Relaxed surfaces of RbNaLi6Si8O20 (C2/m)

Miller indices refer to the conventional cell with roughly a = 10.1 Å, b = 18.0 Å, c = 10.3 Å, beta = 107.1°. A slab's termination, or an adsorbate's site, needn't be the most stable one. Unless it was free, the lattice is the bulk crystal's, which may come from another functional.

A (130) slab (36 Li, 6 Na, 120 O, 6 Rb and 48 Si atoms), relaxed in r2SCAN+rVV10 with the first 92 atoms held:
216
Lattice="10.3086 0 0 4.4594 17.0872 0 0 0 31.324" pbc="T T F"
O 7.329 15.509 12.273
O 2.651 6.46 12.413
O 5.222 7.232 12.446
O 6.576 12.626 12.388
Si 2.87 4.827 12.457
O 11.414 13.31 12.518
O 4.356 4.34 12.63
O 9.076 4.812 12.606
O 8.056 0.88 13.123
O 3.234 8.953 13.055
O 5.225 16.85 13.096
O 10.047 8.777 13.165
O 4.206 12.918 13.614
O 8.926 13.39 13.589
O 1.867 4.42 13.701
O 6.705 5.104 13.832
O 8.06 10.498 13.774
O 10.631 11.27 13.806
Si 10.411 12.904 13.762
O 5.953 2.221 13.946
Si 8.219 4.703 13.996
Li 7.408 12.273 14.036
Si 9.543 10.059 14.081
Li 8.127 15.205 14.148
Li 5.154 3.875 14.246
Si 7.438 1.85 14.306
Li 5.997 6.956 14.295
O 1.233 1.989 14.359
Na 11.157 6.774 14.408
Rb 13.282 15.368 14.41
Si 1.486 0.372 14.453
O 8.441 3.145 14.493
Si 3.739 9.206 14.611
O 7.46 17.053 14.643
Li 4.435 1.324 14.75
Si 2.09 3.284 14.877
O 5.222 8.736 14.868
Li 6.641 10.003 14.943
O 3.49 10.793 14.918
Si 4.459 12.116 15.021
O 9.008 5.649 15.106
O 3.603 2.958 15.164
O 11.029 13.533 15.156
O 5.973 11.766 15.3
O 2.651 8.423 15.574
O 9.791 9.63 15.64
O 4.977 16.965 15.684
O 7.658 1.085 15.75
O 8.795 14.829 16.024
O 1.3 3.859 16.218
O 6.705 6.55 16.16
O 3.739 13.062 16.168
Si 10.309 14.479 16.303
Si 8.219 6.224 16.447
O 11.278 15.802 16.406
Li 8.127 16.592 16.381
O 5.087 0.772 16.456
Li 5.874 8.184 16.574
Si 6.57 0.302 16.713
O 7.308 9.542 16.681
O 1.867 6.363 16.831
Na 9.46 2.734 16.916
Si 8.823 9.136 16.871
Rb 11.795 11.227 16.914
Li 4.311 2.552 17.029
O 9.076 7.519 16.965
Si 2.87 7.658 17.018
Li 5.154 5.633 17.078
Li 6.641 11.39 17.176
Si 5.225 16.536 17.243
Si 2.09 4.805 17.328
Li 7.36 14.323 17.288
O 4.356 7.287 17.378
O 3.603 4.403 17.492
O 4.137 15.325 17.518
O 8.441 5.088 17.623
Si 4.357 13.692 17.562
O 6.708 16.097 17.55
O 5.842 13.205 17.735
O 10.562 13.677 17.71
O 0.261 0.731 18.159
O 2.252 8.628 18.201
O 9.543 9.745 18.228
O 7.075 0.554 18.269
O 1.233 4.696 18.718
O 5.953 5.168 18.694
O 13.662 13.285 18.806
O 5.087 2.276 18.879
O 7.658 3.047 18.911
Si 7.438 4.681 18.867
O 8.192 13.969 18.936
O 7.439 11.086 19.051
O 3.815 7.819 8.01
O 6.062 16.588 8.021
Li 5.453 6.768 8.144
Li 7.802 15.565 8.19
Rb 11.858 6.477 8.403
O 8.939 9.92 8.442
O 6.335 1.587 8.501
Li 4.904 3.875 8.486
O 3.026 4.25 8.539
Na 4.593 14.985 8.497
O 6.399 5.104 8.552
Li 7.104 12.592 8.598
O 8.66 13.797 8.574
O 5.179 12.869 8.655
Li 7.122 9.576 8.907
Li 4.615 1.235 9.026
Si 4.351 8.672 9.218
O 4.14 10.323 9.212
Si 2.062 0.286 9.319
O 5.908 8.267 9.432
O 1.911 1.938 9.507
Si 5.087 11.621 9.634
O 8.067 16.923 9.552
Si 7.337 4.745 9.737
Si 9.692 13.418 9.684
Si 2.879 3.286 9.784
O 9.034 4.895 9.838
O 11.366 13.735 9.805
Si 6.892 1.766 9.927
Si 9.413 10.304 9.856
O 6.603 11.122 9.893
O 4.341 2.737 10.172
O 9.555 11.883 10.266
O 8.282 0.914 10.429
O 7.11 3.302 10.476
O 3.486 8.259 10.619
O 10.776 9.503 10.568
O 5.596 16.799 10.588
O 7.26 5.9 11.022
Li 6.426 7.696 11.05
O 9.526 14.463 11.043
O 2.206 4.112 11.118
O 8.47 9.459 11.067
O 4.33 12.058 11.096
Li 8.62 16.235 11.112
O 6.063 0.962 11.245
Na 12.887 10.49 11.172
Si 8.893 5.696 11.26
O 9.76 7.05 11.29
Si 11.164 14.355 11.318
Si 9.802 8.647 11.576
Si 7.487 0.295 11.714
Rb 10.392 2.322 11.66
Li 7.235 10.962 11.724
O 11.868 15.757 11.745
O 4.844 14.599 11.768
Li 5.058 2.674 11.906
Si 5.836 15.901 11.906
Si 3.731 7.687 12.111
Li 7.968 13.795 12.073
Si 5.051 13.026 12.203
Li 5.778 5.461 12.283
Li 4.531 4.047 19.041
Si 9.717 13.569 19.121
Si 6.577 1.821 19.213
Li 6.8 12.8 19.251
Li 5.251 6.834 19.418
Si 8.932 10.694 19.418
Si 2.822 9.212 19.61
O 2.9 10.838 19.579
O 9.924 11.996 19.556
Li 7.533 15.633 19.6
Si 0.507 0.861 19.748
Rb 10.225 7.185 19.664
O 10.858 2.458 20.034
Si 3.604 12.24 20.006
Si 1.416 3.812 20.064
O 4.245 8.546 20.079
O 8.102 5.396 20.206
Li 6.148 10.36 20.212
O 10.438 14.537 20.228
Na 12.189 16.105 20.152
O 1.839 0.048 20.257
Li 3.882 1.812 20.274
O 3.048 3.608 20.302
O 5.242 12.132 20.281
O 6.822 1.249 20.705
O 9.172 9.796 20.736
O 9.841 0.005 20.756
O 3.199 6.206 20.848
O 12.335 8.594 20.895
O 5.213 14.712 21.058
O 5.968 6.771 21.152
Si 3.417 7.742 21.397
O 8.165 15.473 21.431
O 1.275 4.613 21.486
Si 7.429 6.222 21.54
O 3.402 12.86 21.519
Si 5.355 16.291 21.468
Si 2.972 4.763 21.587
Si 5.076 13.177 21.64
Si 9.681 14.974 21.69
O 8.397 7.57 21.817
O 6.701 9.672 21.772
O 4.401 1.241 21.892
Si 8.247 9.222 22.005
Si 5.958 0.836 22.107
O 10.628 16.272 22.112
Li 5.694 8.273 22.298
Li 7.646 17.019 22.417
O 6.108 12.798 22.75
O 9.589 13.727 22.669
Li 7.664 14.003 22.726
O 3.91 4.404 22.772
O 7.282 5.258 22.785
Li 5.405 5.633 22.838
O 3.974 7.92 22.823
Na 10.175 11.61 22.827
Rb 8.76 3.031 22.921
O 5.829 16.675 22.882
Li 6.966 11.03 23.134
Li 4.856 2.74 23.18
O 6.494 1.688 23.314
O 8.706 10.007 23.303

A (130) slab (48 Li, 8 Na, 160 O, 8 Rb and 64 Si atoms), relaxed in r2SCAN+rVV10 with the first 94 atoms held:
288
Lattice="10.3086 0 0 4.4594 17.0872 0 0 0 36.4288" pbc="T T F"
Si 2.09 3.284 14.877
O 5.222 8.736 14.868
Li 6.641 10.003 14.943
O 3.49 10.793 14.918
Si 4.459 12.116 15.021
O 9.008 5.649 15.106
O 3.603 2.958 15.164
O 11.029 13.533 15.156
O 5.973 11.766 15.3
O 2.651 8.423 15.574
O 9.791 9.63 15.64
O 4.977 16.965 15.684
O 7.658 1.085 15.75
O 8.795 14.829 16.024
O 1.3 3.859 16.218
O 6.705 6.55 16.16
O 3.739 13.062 16.168
Si 10.309 14.479 16.303
Si 8.219 6.224 16.447
O 11.278 15.802 16.406
Li 8.127 16.592 16.381
O 5.087 0.772 16.456
Li 5.874 8.184 16.574
Si 6.57 0.302 16.713
O 7.308 9.542 16.681
O 1.867 6.363 16.831
Na 9.46 2.734 16.916
Si 8.823 9.136 16.871
Rb 11.795 11.227 16.914
Li 4.311 2.552 17.029
O 9.076 7.519 16.965
Si 2.87 7.658 17.018
Li 5.154 5.633 17.078
Li 6.641 11.39 17.176
Si 5.225 16.536 17.243
Si 2.09 4.805 17.328
Li 7.36 14.323 17.288
O 4.356 7.287 17.378
O 3.603 4.403 17.492
O 4.137 15.325 17.518
O 8.441 5.088 17.623
Si 4.357 13.692 17.562
O 6.708 16.097 17.55
O 5.842 13.205 17.735
O 10.562 13.677 17.71
O 0.261 0.731 18.159
O 2.252 8.628 18.201
O 9.543 9.745 18.228
O 7.075 0.554 18.269
O 1.233 4.696 18.718
O 5.953 5.168 18.694
O 13.662 13.285 18.806
O 5.087 2.276 18.879
O 7.658 3.047 18.911
Si 7.438 4.681 18.867
O 8.192 13.969 18.936
Li 4.435 4.05 19.141
O 7.439 11.086 19.051
Si 9.705 13.568 19.101
Si 6.57 1.837 19.186
Li 5.154 6.983 19.253
Si 8.925 10.715 19.41
Li 6.641 12.74 19.351
Li 7.484 15.821 19.4
Rb 10.309 7.146 19.515
O 13.028 10.854 19.463
Na 12.644 15.639 19.513
Si 2.972 9.237 19.557
O 9.928 12.01 19.597
Si 0.766 0.984 19.716
O 4.487 8.831 19.748
Li 5.921 10.189 19.854
O 2.249 0.514 19.973
Li 3.668 1.781 20.048
O 10.826 2.571 20.023
Si 3.576 12.149 19.982
Si 1.486 3.894 20.126
O 10.495 14.514 20.211
O 8.056 5.311 20.26
O 5.09 11.823 20.269
O 3.001 3.544 20.405
O 9.987 0.201 20.679
O 6.818 1.408 20.744
O 12.313 8.743 20.789
O 9.144 9.95 20.855
O 5.822 6.607 21.129
O 11.074 4.84 21.273
O 13.095 12.724 21.323
O 8.192 15.415 21.265
Si 7.336 6.257 21.408
O 8.305 7.58 21.511
Li 5.154 8.37 21.486
O 6.573 9.637 21.561
Si 9.705 15.089 21.551
O 3.807 7.761 8.025
O 5.866 16.491 8.063
Li 5.458 6.717 8.196
Li 7.635 15.448 8.207
Li 5.179 3.661 8.261
Na 4.457 14.852 8.415
O 8.914 10.045 8.472
O 6.175 1.858 8.606
O 3.368 4.015 8.612
O 6.478 5.093 8.572
Rb 1.716 6.213 8.575
Li 7.136 12.489 8.594
O 5.208 12.814 8.617
O 8.625 13.76 8.599
Li 7.122 9.558 8.919
Li 4.547 1.14 9.142
Si 4.339 8.655 9.207
O 4.128 10.307 9.18
Si 1.95 0.237 9.297
O 1.834 1.902 9.384
O 5.896 8.254 9.43
O 7.951 16.823 9.473
Si 5.08 11.592 9.623
Si 9.649 13.419 9.726
Si 2.92 3.109 9.831
Si 7.355 4.78 9.814
O 11.338 13.644 9.812
O 9.056 4.846 9.901
Si 9.379 10.359 9.907
O 6.576 11.073 9.928
Si 6.785 1.88 10.034
O 8.239 1.064 10.407
O 9.445 11.925 10.396
O 4.122 2.349 10.546
O 6.99 3.4 10.641
O 3.457 8.291 10.61
O 10.778 9.607 10.587
O 5.545 16.875 10.66
O 2.14 4.088 11.022
O 7.339 5.993 11.037
O 9.553 14.532 11.038
Li 6.449 7.75 11.063
O 8.478 9.437 11.083
Na 12.893 10.481 11.125
O 4.304 12.071 11.067
Li 8.577 16.314 11.092
O 9.864 7.106 11.196
O 6.058 0.889 11.256
Si 8.973 5.767 11.257
Si 11.191 14.368 11.285
O 12.003 15.744 11.545
Si 9.854 8.683 11.584
Si 7.525 0.272 11.652
Rb 10.376 2.34 11.675
Li 7.232 10.951 11.731
O 4.832 14.603 11.766
Si 5.803 15.921 11.932
Li 4.999 2.579 12.1
Si 3.702 7.667 12.081
Li 7.947 13.812 12.069
Si 5.032 13.026 12.185
Li 5.763 5.447 12.259
O 2.628 6.424 12.298
O 7.31 15.537 12.251
Si 2.807 4.775 12.357
O 5.2 7.23 12.387
O 6.55 12.613 12.377
O 4.309 4.339 12.6
O 9.225 4.984 12.642
O 11.445 13.448 12.582
O 8.049 0.731 13.123
O 3.203 8.893 13.081
O 10.119 8.8 13.174
O 5.185 16.805 13.181
O 4.214 12.907 13.609
O 8.916 13.413 13.588
O 1.87 4.421 13.694
O 8.049 10.432 13.736
O 6.746 5.094 13.784
O 10.6 11.306 13.819
Si 10.402 12.926 13.765
O 5.954 2.14 13.887
Si 8.26 4.708 13.968
Li 7.388 12.231 14.014
Si 9.545 10.085 14.09
Li 8.106 15.24 14.139
Li 5.131 3.833 14.209
Si 7.444 1.799 14.267
O 8.458 3.107 14.344
Li 5.979 6.987 14.286
O 1.23 1.992 14.365
Rb 13.303 15.31 14.401
Si 1.485 0.375 14.465
Na 11.274 6.696 14.46
Si 3.734 9.206 14.604
O 7.462 17.063 14.656
Li 4.414 1.313 14.757
Li 7.381 17.06 21.672
O 4.333 1.309 21.772
Si 8.061 9.167 21.825
Si 5.851 0.91 21.964
Rb 8.801 3.063 22.028
Na 10.83 11.677 21.968
Li 5.816 11.386 22.143
O 13.646 15.266 22.085
O 10.565 16.381 22.064
Li 6.664 14.54 22.219
Si 4.351 16.574 22.162
Li 3.69 3.133 22.289
Si 2.25 8.288 22.339
Li 4.408 6.142 22.415
Si 13.844 13.665 22.461
O 5.841 16.233 22.542
O 11.504 7.067 22.61
O 5.049 13.279 22.645
Si 11.702 5.446 22.664
O 3.746 7.941 22.693
O 9.925 13.952 22.735
O 2.879 4.959 22.841
O 7.581 5.466 22.82
O 6.61 1.568 23.248
O 9.595 0.555 23.306
O 8.592 9.479 23.348
O 11.985 9.572 23.255
O 10.659 4.925 23.846
O 12.878 13.389 23.787
O 7.486 14.033 23.828
O 6.595 11.143 24.041
O 5.245 5.76 24.052
O 9.167 11.949 24.131
Si 8.989 13.598 24.071
O 4.486 2.836 24.178
Si 6.763 5.347 24.244
Li 6.032 12.926 24.169
Si 8.093 10.706 24.348
Li 6.796 15.793 24.328
Li 3.848 4.561 24.36
Si 5.992 2.452 24.496
O 6.963 3.77 24.662
Li 4.563 7.421 24.697
Si 10.119 1.014 24.777
Si 12.25 9.69 24.845
Rb 11.728 16.033 24.754
O 10.1 2.629 24.883
Si 10.913 4.005 25.144
O 1.278 0.397 25.172
O 12.24 11.267 25.233
Si 13.13 12.605 25.172
Li 3.219 2.059 25.337
Na 9.21 7.892 25.304
O 3.317 8.936 25.345
O 2.242 3.841 25.391
O 7.491 6.302 25.361
Li 5.346 10.623 25.365
O 4.456 12.379 25.392
O 9.655 14.285 25.407
O 6.25 1.498 25.769
O 11.325 8.766 25.842
O 8.338 10.082 25.819
O 4.805 14.973 25.788
O 7.673 16.024 25.883
O 9.405 0.221 26.022
O 2.35 6.448 26.033
Si 5.01 16.493 26.395
O 5.219 7.3 26.501
Si 2.416 8.014 26.522
O 13.047 13.527 26.527
O 10.766 4.728 26.617
Si 4.44 13.593 26.614
Si 8.875 15.264 26.597
Si 2.147 4.954 26.703
Si 6.715 6.781 26.806
O 3.844 1.55 26.956
O 5.9 10.119 26.999
O 9.961 16.471 27.044
Si 5.386 1.049 27.132
O 7.668 8.066 27.249
Si 7.456 9.718 27.222
Li 2.789 0.146 27.287
Li 4.673 8.815 27.51
O 3.17 4.613 27.83
O 6.587 5.559 27.811
Li 4.659 5.884 27.835
O 8.428 14.358 27.817
O 5.62 16.515 27.823
Rb 10.079 12.16 27.854
O 5.317 13.28 27.857
Na 7.338 3.521 28.014
O 2.881 8.328 27.956
Li 4.16 2.925 28.222
Li 6.337 11.656 28.232
Li 6.616 14.711 28.168
O 5.929 1.881 28.366
O 7.988 10.611 28.404
